Relaxed structures from a DFT study of SiMe3(NMe2) adsorbed on a free monolayer of MoS2

They can include metastable forms and reference structures, such as a clean host or a free molecule. Learned potentials proposed many of the starting structures, and made any amorphous part.

A slab (C5H15Mo16NS32Si), relaxed in r2SCAN+rVV10 with the first atom held:
70
Lattice="12.6927 0 0 -6.3464 10.9922 0 0 0 24" pbc="T T F"
S 1.587 0.916 5
S 4.762 0.915 4.999
S 7.936 0.914 5.003
S 11.109 0.915 5.004
S 0.004 3.662 5.006
S 3.174 3.664 5.002
S 6.349 3.664 5.002
S 9.522 3.663 5.004
S -1.584 6.41 5.003
S 1.589 6.41 5.005
S 4.762 6.412 5.004
S 7.934 6.41 5.004
S -3.172 9.157 5.001
S 0.003 9.158 5.002
S 3.175 9.159 5.004
S 6.348 9.158 5.003
Mo 0.004 1.829 6.561
Mo 3.174 1.831 6.555
Mo 6.349 1.831 6.556
Mo 9.521 1.831 6.559
Mo -1.584 4.579 6.559
Mo 1.591 4.578 6.561
Mo 4.761 4.578 6.557
Mo 7.935 4.579 6.559
Mo -3.171 7.326 6.558
Mo 0.002 7.327 6.559
Mo 3.176 7.327 6.559
Mo 6.349 7.327 6.561
Mo -4.758 10.076 6.555
Mo -1.585 10.074 6.555
Mo 1.588 10.075 6.559
Mo 4.762 10.074 6.559
S 1.593 0.914 8.114
S 4.76 0.914 8.105
S 7.933 0.915 8.114
S 11.106 0.913 8.114
S 0.002 3.663 8.115
S 3.178 3.658 8.114
S 6.348 3.662 8.114
S 9.522 3.662 8.115
S -1.584 6.411 8.115
S 1.589 6.413 8.114
S 4.761 6.409 8.116
S 7.936 6.411 8.115
S -3.172 9.159 8.112
S 0 9.16 8.114
S 3.175 9.159 8.115
S 6.35 9.161 8.115
H 0.01 1.758 10.435
H 1.731 4.614 10.463
H 3.734 0.034 10.697
H 4.993 2.063 10.737
H 2.058 0.008 11.246
N 2.979 1.897 11.307
H 4.254 3.569 11.284
C 3.038 0.45 11.434
C 0.049 1.886 11.519
C 4.296 2.494 11.464
C 1.66 4.508 11.547
H -0.809 2.499 11.809
H 0.739 5.003 11.868
H -0.086 0.904 11.976
H 2.494 5.055 11.993
Si 1.632 2.714 12.063
H 3.381 0.12 12.428
H 4.725 2.327 12.465
C 1.741 2.622 13.933
H 1.734 1.586 14.281
H 2.656 3.092 14.305
H 0.897 3.131 14.405

A slab (C5H15Mo16NS32Si), relaxed in r2SCAN+rVV10 with the first atom held:
70
Lattice="12.6927 0 0 -6.3464 10.9922 0 0 0 24" pbc="T T F"
S 1.587 0.916 5
S 4.758 0.916 5
S 7.93 0.917 4.995
S 11.107 0.917 4.995
S 0.001 3.665 4.999
S 3.172 3.664 5.002
S 6.343 3.665 4.998
S 9.518 3.666 4.995
S -1.588 6.413 4.998
S 1.585 6.412 5.001
S 4.758 6.412 5.001
S 7.933 6.414 4.998
S -3.174 9.159 5
S -0.002 9.16 4.997
S 3.172 9.159 4.997
S 6.346 9.16 4.998
Mo 9.518 1.832 6.548
Mo -0.001 1.832 6.554
Mo 3.172 1.832 6.557
Mo 6.345 1.832 6.553
Mo -1.587 4.581 6.552
Mo 1.585 4.58 6.557
Mo 4.758 4.58 6.556
Mo 7.931 4.582 6.551
Mo -3.174 7.327 6.557
Mo -0.002 7.328 6.554
Mo 3.172 7.329 6.556
Mo 6.346 7.328 6.554
Mo -4.761 10.076 6.554
Mo -1.587 10.076 6.554
Mo 1.586 10.077 6.55
Mo 4.758 10.077 6.551
S 1.584 0.915 8.111
S 4.76 0.916 8.111
S 7.933 0.917 8.107
S 11.103 0.917 8.107
S -0.003 3.664 8.11
S 3.172 3.664 8.112
S 6.346 3.664 8.11
S 9.518 3.663 8.101
S -1.589 6.409 8.112
S 1.584 6.413 8.112
S 4.76 6.413 8.112
S 7.933 6.41 8.111
S -3.174 9.162 8.109
S 0.003 9.163 8.107
S 3.172 9.163 8.108
S 6.342 9.162 8.107
H -1.489 8.221 10.456
H 7.874 8.254 10.469
H -2.039 4.136 10.673
H 8.253 4.21 10.651
H -1.11 5.512 11.27
H 7.401 5.632 11.252
N -3.196 5.772 11.301
C -2.019 4.929 11.429
C 8.273 4.997 11.413
C -1.6 8.225 11.542
C -4.673 8.297 11.55
H -4.564 9.349 11.826
H -1.635 9.268 11.866
H -0.698 7.782 11.971
H 7.108 7.929 12.027
Si -3.156 7.339 12.071
H -1.946 4.437 12.413
H 8.165 4.502 12.393
C -3.153 7.185 13.941
H -2.278 6.635 14.297
H 8.649 6.663 14.302
H -3.136 8.169 14.418
